Relaxed point defects in MnCo2Ga4 (P4/mmm)

Each is one defect in a periodic cell, named by the atoms that it adds and removes. Nearby atoms may have rearranged, and its site needn't be the most stable one. Unless it was free, the lattice is the bulk crystal's, which may come from another functional.

One Mn vacancy (Co16Ga32Mn7, net moment 1.7 μB), relaxed in r2SCAN:
55
Lattice="0.1266 -8.0804 -5.855 8.0804 -0.1266 -5.855 8.0804 -0.1266 5.855" pbc="T T T"
Ga 10.118 -8.214 -10.225
Ga 8.2 -6.296 -10.225
Ga 6.173 -8.168 -7.448
Ga 8.168 -6.173 -7.448
Mn 12.307 -8.229 -5.855
Co 6.166 -6.166 -5.855
Co 10.195 -6.219 -5.855
Co 2.206 -6.001 -5.855
Mn 4.103 -4.103 -5.855
Mn 8.185 -4.107 -5.855
Co 6.001 -2.206 -5.855
Ga 8.087 -2.037 -4.37
Ga 6.17 -0.12 -4.37
Ga 6.173 -8.168 -4.262
Ga 8.168 -6.173 -4.262
Ga 4.157 -6.14 -4.275
Ga 6.14 -4.157 -4.275
Ga 2.067 -4.05 -4.275
Ga 4.05 -2.067 -4.275
Ga 12.215 -6.252 -4.246
Ga 14.206 -4.261 -4.246
Ga 10.162 -4.199 -4.246
Ga 12.153 -2.208 -4.246
Co 8.144 -4.167 -2.927
Co 12.184 -4.23 -2.911
Co 4.103 -4.103 -2.944
Co 0.063 -4.04 -2.927
Co 4.04 -0.063 -2.927
Co 8.08 -0.127 -2.873
Ga 12.238 -6.266 -1.58
Ga 4.134 -6.126 -1.609
Ga 14.22 -4.284 -1.58
Ga 10.148 -4.176 -1.58
Ga 2.081 -4.073 -1.609
Ga 6.126 -4.134 -1.609
Ga 8.119 -2.161 -1.593
Ga 12.13 -2.194 -1.58
Ga 4.073 -2.081 -1.609
Ga 10.114 -0.165 -1.593
Ga 10.118 -8.214 -1.485
Ga 8.2 -6.296 -1.485
Co 6.09 -6.09 0
Mn 8.102 -4.226 0
Mn 4.103 -4.103 0
Co 10.121 -2.168 0
Co 2.117 -2.117 0
Co 6.093 -2.114 0
Mn 3.981 -0.105 0
Mn 8.08 -0.127 0
Ga 8.119 -2.161 1.593
Ga 10.114 -0.165 1.593
Co 4.04 -0.063 2.927
Co 8.08 -0.127 2.873
Ga 8.087 -2.037 4.37
Ga 6.17 -0.12 4.37

One Co vacancy (Co15Ga32Mn8, net moment 0.9 μB), relaxed in r2SCAN:
55
Lattice="0.1266 -8.0804 -5.855 8.0804 -0.1266 -5.855 8.0804 -0.1266 5.855" pbc="T T T"
Ga 6.259 -8.17 -10.103
Ga 8.17 -6.259 -10.103
Co 4.232 -8.142 -8.782
Co 8.142 -4.232 -8.782
Ga 6.259 -8.17 -7.462
Ga 8.17 -6.259 -7.462
Co 6.163 -6.163 -5.874
Co 10.171 -6.243 -5.871
Mn 8.144 -4.167 -5.855
Mn 4.103 -4.103 -5.85
Co 14.243 -6.289 -5.836
Co 2.091 -6.116 -5.839
Co 10.125 -2.171 -5.836
Co 6.116 -2.091 -5.839
Ga 12.209 -6.248 -4.274
Ga 4.132 -6.124 -4.273
Ga 14.202 -4.256 -4.274
Ga 10.166 -4.205 -4.274
Ga 2.083 -4.075 -4.273
Ga 6.124 -4.132 -4.273
Ga 12.158 -2.212 -4.274
Ga 4.075 -2.083 -4.273
Ga 6.17 -8.172 -4.25
Ga 8.172 -6.17 -4.25
Ga 8.117 -2.075 -4.248
Ga 10.029 -0.163 -4.248
Co 12.184 -4.23 -2.927
Co 4.103 -4.103 -2.927
Co 8.146 -4.102 -2.927
Co 12.056 -0.192 -2.927
Ga 6.17 -8.172 -1.605
Ga 8.172 -6.17 -1.605
Ga 12.209 -6.248 -1.581
Ga 4.132 -6.124 -1.582
Ga 14.202 -4.256 -1.581
Ga 10.166 -4.205 -1.581
Ga 2.083 -4.075 -1.582
Ga 6.124 -4.132 -1.582
Ga 12.158 -2.212 -1.581
Ga 4.075 -2.083 -1.582
Ga 8.117 -2.075 -1.607
Ga 10.029 -0.163 -1.607
Mn 8.144 -4.167 0
Mn 4.103 -4.103 -0.005
Co 10.125 -2.171 -0.019
Co 6.116 -2.091 -0.016
Mn 12.121 -0.19 0
Mn 4.04 -0.063 0
Mn 8.08 -0.127 0.056
Ga 8.115 -2.164 1.605
Ga 10.118 -0.161 1.605
Co 8.08 -0.127 2.927
Ga 8.115 -2.164 4.25
Ga 10.118 -0.161 4.25
Mn 8.08 -0.127 5.799

One Ga vacancy (Co16Ga31Mn8, net moment 3.3 μB), relaxed in r2SCAN:
55
Lattice="0.1266 -8.0804 -5.855 8.0804 -0.1266 -5.855 8.0804 -0.1266 5.855" pbc="T T T"
Ga 6.298 -8.128 -10.261
Ga 10.067 -8.142 -10.24
Ga 6.16 -8.164 -7.454
Ga 8.174 -6.172 -7.526
Mn 8.209 -8.187 -5.863
Co 6.187 -6.158 -5.864
Co 10.162 -6.242 -5.862
Co 14.102 -6.211 -5.882
Co 2.247 -6.012 -5.873
Mn 4.102 -4.107 -5.856
Mn 8.181 -4.119 -5.854
Ga 8.078 -2.022 -4.39
Ga 6.169 -8.166 -4.264
Ga 12.185 -6.289 -4.27
Ga 4.175 -6.147 -4.274
Ga 14.275 -4.321 -4.266
Ga 10.177 -4.206 -4.274
Ga 6.144 -4.15 -4.274
Ga 12.157 -2.218 -4.258
Ga 8.171 -6.165 -4.239
Ga 2.075 -4.138 -4.24
Ga 4.069 -2.1 -4.241
Co 8.181 -8.173 -2.946
Co 12.214 -4.254 -2.949
Co 4.126 -4.124 -2.92
Co 8.163 -4.15 -2.94
Co 0.082 -3.989 -2.891
Co 8.043 -0.162 -2.873
Co 12.111 -0.205 -2.933
Ga 12.259 -6.273 -1.595
Ga 4.087 -6.158 -1.601
Ga 14.223 -4.267 -1.584
Ga 10.183 -4.212 -1.623
Ga 2.099 -4.065 -1.582
Ga 6.164 -4.135 -1.6
Ga 12.151 -2.228 -1.617
Ga 4.076 -2.091 -1.596
Ga 8.112 -2.144 -1.615
Ga 10.08 -0.16 -1.638
Ga 10.11 -8.204 -1.475
Ga 8.181 -6.265 -1.395
Mn 4.151 -4.126 0.001
Mn 8.209 -4.082 -0.02
Co 14.075 -2.326 0.003
Co 10.121 -2.183 0.004
Co 2.12 -2.103 0.007
Co 6.101 -2.112 0.002
Mn 12.08 -0.258 0
Mn 3.973 -0.115 0.003
Mn 8.183 -6.209 1.439
Ga 8.103 -2.119 1.631
Ga 10.079 -0.158 1.624
Co 12.106 -0.205 2.924
Ga 8.083 -2.018 4.39
Ga 6.133 -0.106 4.394
